Relaxed structures from a DFT study of interstitial H near the interface of amorphous Al2O3 on amorphous InGaZn4O7

They can include metastable forms and reference structures, such as a clean host or a free molecule. Learned potentials proposed many of the starting structures, and made any amorphous part.

A periodic cell (Al104Ga22HIn22O310Zn88, charge -1), relaxed in HSE06:
547
Lattice="11 11 0 -11 11 0 0 0 25.5228" pbc="T T T"
Zn 3.561 4.388 0.04
Al -7.386 12.347 0.018
Al 3.617 12.345 0.03
Zn 3.566 15.393 0.036
Zn 0.557 1.347 0.192
O -2.434 7.762 0.159
Zn 0.556 12.335 0.199
O -5.488 14.884 0.164
O 5.518 14.888 0.164
O -2.441 18.759 0.163
Al -0.318 4.594 0.328
Al -0.316 15.583 0.33
Zn 2.241 6.971 0.352
Zn -0.482 7.913 0.448
Zn -5.92 8.632 0.353
Zn 5.085 8.632 0.359
Zn 2.228 17.98 0.37
Zn -0.489 18.902 0.429
Ga -4.358 11.493 0.486
Ga 6.642 11.493 0.495
O -3.994 9.727 0.553
O 7.001 9.725 0.565
In -3.435 5.819 0.662
In -3.43 16.822 0.662
O -7.807 8.843 0.764
O 3.196 8.834 0.763
O 2.993 5.614 1.423
O -5.003 7.203 1.395
O 6.001 7.202 1.407
Zn -2.376 13.277 1.423
Zn 8.625 13.277 1.424
O 2.993 16.611 1.419
O -7.051 12.863 1.677
O 3.968 12.851 1.688
O -0.56 1.548 1.832
O -0.56 12.545 1.839
O -3.219 3.953 2.066
O -0.131 4.483 2.111
O 0.863 7.607 2.114
In -3.249 8.443 2.091
In 7.743 8.446 2.104
O 6.869 12.346 2.105
O -4.142 12.356 2.092
O -3.222 14.957 2.065
O -0.132 15.476 2.115
O 0.869 18.596 2.092
In -5.282 14.191 2.257
In 5.728 14.187 2.261
Zn 4.458 6.528 2.376
Zn 4.463 17.518 2.369
O -2.398 6.559 2.522
O -2.374 17.568 2.524
Zn 1.359 5.709 2.575
Zn -8.632 8.907 2.617
Zn 2.374 8.906 2.614
Zn 1.367 16.698 2.575
Zn -0.236 10.886 2.826
Zn 10.737 10.886 2.812
O -1.454 9.36 2.934
O -1.464 20.352 2.941
O -9.314 10.691 3.002
O 1.706 10.69 2.992
Ga -7.95 11.963 3.038
Ga 3.066 11.957 3.051
Zn 0.341 2.797 3.153
Zn 0.355 13.789 3.15
O -6.115 15.879 3.297
O 4.889 15.873 3.298
In -2.049 4.826 3.629
Zn -0.475 7.736 3.596
O -7.205 7.907 3.612
O 3.796 7.915 3.626
O -4.048 9.563 3.609
O 6.951 9.568 3.633
In -2.041 15.821 3.624
Zn -0.491 18.707 3.554
O 2.184 2.456 3.788
O -6.602 11.013 3.825
Zn -4.702 11.62 3.825
O 2.198 13.455 3.789
O 4.411 11.015 3.857
Zn 6.317 11.633 3.857
O 1.975 5.466 4.442
Zn -5.716 8.935 4.429
O -5.496 13.534 4.364
O 5.551 13.536 4.365
O 1.978 16.454 4.439
Zn 5.276 8.953 4.459
In 3.455 3.859 4.627
Ga -2.362 10.002 4.565
Ga 8.634 9.99 4.589
In 3.461 14.859 4.64
O -0.772 3.398 4.688
O -0.765 14.381 4.69
Zn -5.219 5.725 4.818
O 10.267 11.148 4.786
O -0.716 11.153 4.793
Zn -5.242 16.736 4.823
O 0.924 8.384 4.918
O 0.933 19.376 4.865
O -1.025 6.295 4.998
O -1.018 17.277 4.985
Zn 2.609 7.323 5.094
Zn 2.615 18.309 5.081
O -3.403 5.02 5.279
Zn -10.028 10.308 5.307
O -3.336 11.418 5.301
O -3.417 16.019 5.255
Zn 0.964 10.314 5.377
O 7.665 11.397 5.365
O -4.638 7.374 5.556
O 6.357 7.373 5.567
In 0.403 4.841 5.734
O -2.05 8.616 5.729
Zn -6.723 11.501 5.711
Zn 4.276 11.505 5.734
In 0.415 15.818 5.742
O -2.061 19.595 5.747
Ga -2.863 6.865 5.904
Zn 9.43 12.537 5.927
Zn -1.56 12.579 5.877
Ga -2.871 17.838 5.908
O -6.343 15.646 6.077
O 4.676 15.646 6.073
O 5.059 9.745 6.226
O -5.92 9.763 6.17
O -8.569 11.25 6.207
O 2.432 11.268 6.24
In -4.546 14.237 6.157
In 6.47 14.222 6.176
In -0.26 18.912 6.602
O 1.828 3.601 6.686
In -0.279 7.943 6.665
O 1.867 14.601 6.696
O -7.727 7.729 6.843
O 3.274 7.727 6.856
Zn -4.35 10.817 6.87
Zn 6.629 10.791 6.933
Zn 1.536 1.684 7.031
O 5.392 12.463 7.042
O -5.613 12.464 7.06
Zn 1.543 12.701 7.083
O -2.826 13.441 7.056
O 8.21 13.453 7.128
Zn -5.627 8.175 7.236
Zn 5.388 8.13 7.256
O 0.589 6.165 7.42
O 0.765 9.525 7.449
Zn -8.216 9.577 7.423
Zn 2.856 9.596 7.442
O 0.61 17.172 7.374
O 0.726 20.518 7.404
O -0.278 1.477 7.585
O -0.282 12.489 7.613
O -2.215 6.951 7.718
O -2.221 17.876 7.704
Zn 4.76 16.161 7.944
Zn 4.712 5.128 7.963
Zn 2.362 6.794 8.248
O -4.728 15.035 8.188
O 6.307 15.055 8.176
Zn 2.366 17.769 8.23
O -4.254 9.629 8.38
O 6.786 9.581 8.437
Zn -1.259 2.858 8.542
Ga 2 3.847 8.542
O 5.63 6.736 8.546
O -5.336 6.792 8.532
Zn -1.42 13.761 8.524
Zn -6.805 12.145 8.581
Zn 4.262 12.211 8.617
Ga 2.054 14.884 8.555
Zn 0.049 21.835 8.643
Zn 0.091 10.859 8.679
Zn -4.153 13.304 8.766
Zn 7.038 13.378 8.792
Zn -3.647 5.614 8.858
O -7.194 10.267 8.927
O -8.437 13.131 8.927
Zn -3.652 16.54 8.95
Zn -0.705 5.72 8.966
O 3.848 10.33 8.959
O 2.595 13.16 8.977
Zn -0.706 16.7 8.969
O 3.151 5.129 9.131
In 8.389 8.461 9.139
O 3.241 16.147 9.122
In -2.742 8.512 9.197
O -2.151 4.459 9.328
O 0.438 4.018 9.444
O -2.119 15.381 9.351
O 0.563 15.237 9.47
O -1.436 10.062 9.651
O 9.5 10.136 9.669
O 2.359 7.79 9.839
O 2.301 18.721 9.84
O 5.747 12.409 9.927
O -2.657 12.878 9.93
O -5.414 12.335 9.989
Zn -5.376 10.196 10.056
Zn 5.714 10.204 10.081
O 8.602 13.04 10.076
O -0.599 18.233 10.166
O -0.507 7.104 10.283
O -9.833 10.961 10.25
O -3.441 7.007 10.418
Zn -5.459 7.254 10.413
Zn 5.538 7.271 10.399
O 1.135 11.021 10.35
O -3.462 18.063 10.403
In -8.196 9.573 10.708
In 2.847 9.65 10.725
Ga -2.519 11.255 10.676
Ga 8.566 11.362 10.809
In -8.835 12.677 11.004
In 2.135 12.749 11.045
Ga 1.024 18.222 11.032
Ga -2.505 3.673 11.106
Ga 1.128 7.269 11.066
Ga -2.339 14.545 11.143
Zn 3.515 5.096 11.249
O -6.29 8.805 11.23
O -3.777 10.056 11.168
Zn 3.477 16.127 11.234
O 4.754 8.826 11.25
O -4.241 14.821 11.331
O 6.694 14.911 11.334
Zn 0.462 4.406 11.408
Zn -0.273 9.941 11.419
O 7.179 10.375 11.36
Ga -5.515 13.473 11.419
Ga 5.526 13.466 11.399
O -0.625 13.65 11.419
Zn 0.375 15.323 11.45
Zn -0.233 20.947 11.377
O -7.231 14.182 11.578
O 3.901 14.26 11.647
Zn -1.985 6.91 11.727
Zn -2.027 17.975 11.742
O 3.501 11.356 11.818
O -1.349 4.92 11.86
O 5.009 6.107 11.949
O -7.582 11.265 11.862
O -1.423 16.108 11.86
O -6.031 6.144 11.96
O 1.206 8.827 12.037
O 1.158 19.771 12.025
O 1.755 5.783 12.056
O 1.681 16.762 12.056
O 0.741 2.647 12.162
O 9.792 11.41 12.159
H 1.542 13.903 12.249
O -1.565 11.174 12.264
O -1.557 8.554 12.675
Zn -4.426 16.225 12.733
O -1.611 19.657 12.657
Zn -4.498 5.295 12.765
O -2.517 2.633 12.908
Zn -6.258 7.844 12.99
Zn 4.756 7.807 12.983
Zn 7.731 9.587 13.034
Zn -3.106 9.694 12.994
Ga -1.016 12.8 12.993
Ga -0.804 1.946 13.113
O -5.377 12.57 13.142
O 5.689 12.593 13.128
O -2.621 13.667 13.1
Al -6.911 11.536 13.437
Al 4.133 11.577 13.426
O -2.984 6.216 13.633
Zn 0.057 8.542 13.696
O -3.021 17.208 13.697
Zn 0.016 19.587 13.692
Zn -1.324 5.27 13.817
Zn -1.341 16.254 13.8
O 3.023 7.547 13.894
Zn 4.272 14.334 13.851
O 3.007 18.551 13.884
Zn -6.74 14.291 14.005
Al 1.997 17.096 14.026
Al 2.028 6.087 14.066
O -4.679 8.299 14.127
O 6.325 8.338 14.113
O 0.237 12.203 14.136
Ga 7.12 13.417 14.128
Zn 1.538 2.701 14.184
Ga -3.989 13.397 14.215
Zn 1.541 13.723 14.204
O 2.744 15.483 14.245
O 2.7 4.445 14.264
O 0.254 6.655 14.264
O 4.221 10.025 14.341
O -7.827 12.69 14.286
O 3.207 12.723 14.28
O -4.893 15.064 14.335
O 6.178 15.059 14.313
O 0.243 17.714 14.278
O 0.183 1.243 14.431
O -0.43 3.742 14.418
O -6.782 9.996 14.356
O -0.279 14.824 14.405
O -3.777 10.611 14.611
O 7.221 10.628 14.628
O 1.241 9.645 14.806
O 1.238 20.642 14.838
Al 2.864 8.953 14.938
Al -3.424 7.321 14.966
Al -8.149 8.93 14.952
Al -3.467 18.32 15
Al -5.21 9.729 15.231
Al 5.778 9.777 15.256
Al 0.364 11.056 15.427
Al -10.629 11.004 15.573
O -1.981 7.896 15.841
O -3.273 12.86 15.849
O 7.802 12.882 15.78
O -1.274 10.491 15.934
O -2.034 18.865 15.893
O 4.323 5.694 16.024
O 1.84 6.027 16.044
O 9.72 10.437 15.986
Al -2.906 11.164 16.01
Al 8.127 11.177 15.997
Al -5.132 15.787 16.048
Al 5.895 15.753 16.035
O 4.386 16.722 16.019
O 1.865 17.035 16.029
Al -0.244 3.796 16.135
Al 0.204 6.71 16.084
Al -0.185 14.861 16.131
Al 3.032 15.436 16.13
Al 0.239 17.733 16.084
Al 2.973 4.42 16.173
O -6.424 14.247 16.18
O 4.604 14.267 16.154
O 1.488 3.271 16.292
O -4.101 6.345 16.261
O 1.536 14.291 16.265
O -4.235 17.391 16.256
O -0.925 5.444 16.587
O -7.834 8.432 16.602
O 3.172 8.451 16.586
O -5.661 11.176 16.558
O 5.332 11.183 16.556
O -0.879 16.478 16.625
O -4.715 8.876 16.704
O 6.3 8.905 16.709
Al -1.247 9.019 16.941
O 0.938 11.62 16.901
O -3.604 15.183 16.948
O -3.622 4.133 16.97
Al -1.285 19.976 16.986
O 0.333 8.213 17.051
O -10.073 11.544 17.068
Al -6.154 12.789 17.127
Al 4.843 12.804 17.093
O 0.322 19.217 17.08
O -1.139 13.936 17.215
O -1.145 2.872 17.253
Al 3.474 6.491 17.408
Al 3.482 17.501 17.391
Al -2.53 5.413 17.494
Al 1.644 13.024 17.506
Al 7.963 13.539 17.531
Al -3.032 13.585 17.522
Al -2.461 16.394 17.535
Al 1.614 2.009 17.552
O -3.27 10.919 17.742
O 7.73 10.992 17.737
Al -4.605 7.461 17.807
Al 6.393 7.462 17.799
Al 1.917 8.677 17.816
Al 1.915 19.666 17.842
O 3.294 12.542 17.941
O 3.088 15.729 17.93
O 3.065 4.728 17.959
Al -4.948 10.228 17.968
Al 6.065 10.246 17.974
O -7.715 12.544 17.959
O 6.164 13.325 18.216
O -4.823 13.356 18.223
O -6.007 6.58 18.444
O 4.988 6.584 18.45
O -3.255 6.611 18.598
O 2.399 7.222 18.624
O -3.245 17.599 18.579
O 2.398 18.2 18.627
O -1.47 9.442 18.66
O -1.516 20.438 18.688
O 2.157 10.081 18.813
O 1.084 2.945 18.949
O -8.793 10.041 18.859
O 1.093 13.937 18.909
O -2.185 12.877 19.028
Al -0.821 3.091 19.099
O -1.865 4.582 19.061
O -5.021 8.826 19.094
O 5.999 8.827 19.092
O 8.785 12.897 19.09
Al -0.797 14.079 19.077
O -1.864 15.564 19.09
Al -2.069 11.123 19.224
Al 8.93 11.138 19.243
Al 3.313 11.347 19.245
O -5.923 11.136 19.318
O 5.066 11.115 19.327
Al -7.682 11.346 19.26
Al 2.5 4.187 19.508
Al 2.513 15.19 19.476
Al -5.274 14.105 19.73
Al 5.726 14.096 19.717
O -4.567 4.688 20.052
O 1.125 5.306 20.073
Al -2.823 5.625 20.137
Al -5.819 5.934 20.072
Al 5.175 5.94 20.079
Al -0.989 8.499 20.055
O -7.066 14.105 20.125
O 3.93 14.104 20.108
O -4.568 15.697 20.062
O 1.135 16.286 20.067
Al -2.835 16.627 20.148
Al -0.998 19.504 20.073
O 0.734 8.418 20.169
O 0.726 19.414 20.167
Al 2.021 6.969 20.332
O -0.331 11.259 20.267
O 10.67 11.259 20.275
Al 2.025 17.957 20.335
Al -9.828 10.15 20.437
Al 1.164 10.155 20.425
O -1.651 6.987 20.457
O -1.672 17.994 20.464
O 3.559 5.578 20.642
Al -5.962 8.637 20.574
Al 5.048 8.645 20.57
O -3.243 10.823 20.554
O 7.75 10.816 20.564
O 3.564 16.575 20.638
Al -4.901 11.341 20.84
Al 6.094 11.341 20.848
O -8.557 11.421 20.802
O 2.447 11.408 20.794
O -0.496 3.048 20.944
O -0.473 14.03 20.922
O -7.687 8.327 20.981
O 3.319 8.335 20.972
O -5.099 13.062 21.148
O 5.89 13.061 21.143
O -5.153 7.152 21.193
O 5.85 7.156 21.194
Al 0.55 4.376 21.422
Al 0.569 15.353 21.419
O -1.495 9.184 21.628
O -1.489 20.187 21.649
Al -0.266 1.444 21.664
O -5.703 9.991 21.652
O 5.302 9.986 21.663
Al -0.261 12.435 21.662
Al 4.248 13.629 21.846
Al -6.737 13.623 21.855
O 2.165 3.777 22.04
O -2.636 5.552 22.011
O 2.184 14.758 22.044
O -2.634 16.545 22.02
O 1.833 6.645 22.137
O 1.832 17.631 22.137
Al -1.974 7.301 22.174
Al -2.591 10.493 22.218
Al 8.404 10.494 22.229
Al -1.978 18.292 22.187
O -10.058 10.077 22.373
O 0.936 10.083 22.368
Al 3.272 5.335 22.506
O -1.768 12.137 22.521
O 9.232 12.134 22.529
Al 3.278 16.329 22.505
Al -8.661 11.323 22.591
Al 2.342 11.321 22.585
Al -8.021 8.059 22.747
Al 2.979 8.066 22.74
O -7.047 12.147 22.781
O 3.95 12.149 22.776
O -6.295 15.076 22.823
O 4.708 15.074 22.82
O 1.058 1.629 22.923
O 1.061 12.625 22.922
O -0.227 4.827 22.963
O -3.368 7.928 23.003
O 7.63 7.926 23.009
O -4.16 11.318 22.998
O 6.837 11.324 23.004
O -0.221 15.805 22.956
Al -5.025 7.209 23.077
Al 5.972 7.212 23.081
O -6.79 6.815 23.163
O 4.208 6.822 23.161
Al -2.059 4.598 23.338
O -0.567 7.497 23.26
Al -2.052 15.585 23.339
O -0.566 18.486 23.265
Al -0.385 9.306 23.372
Al -5.933 10.56 23.376
Al 5.068 10.566 23.38
O -3.451 14.378 23.401
O 7.552 14.382 23.399
Al -0.39 20.302 23.37
O -7.742 9.837 23.476
O 3.256 9.842 23.475
Al -3.103 12.658 23.547
Al 0.813 6.365 23.649
Al 7.897 12.662 23.551
Al 0.818 17.352 23.65
Al 1.634 3.274 23.764
Al 1.64 14.266 23.77
O -2.034 9.946 23.88
O 8.961 9.945 23.892
Al -4.964 15.216 24.002
Al 6.037 15.214 23.999
O 2.27 5.096 24.086
O -5.248 8.863 24.074
O 5.752 8.864 24.081
O 2.27 16.086 24.083
O -4.459 5.872 24.205
O 1.935 7.87 24.209
O -4.467 16.875 24.212
O 1.936 18.861 24.212
Al -3.298 8.887 24.54
Al 7.696 8.887 24.547
O -7.997 13.741 24.755
O 3.008 13.737 24.766
Al -8.887 9.567 24.989
Al 2.116 9.569 24.993
O 0.385 3.171 25.092
O -1.929 4.75 25.118
O 0.296 9.532 25.082
O -5.956 11.407 25.073
O 5.045 11.407 25.077
O 0.387 14.16 25.096
O -1.928 15.742 25.119
O 0.294 20.525 25.079
O -2.982 12.471 25.269
O 8.013 12.474 25.273
O 0.342 6.163 25.42
O 0.339 17.15 25.416
O -8.833 11.324 25.457
O 2.173 11.321 25.47
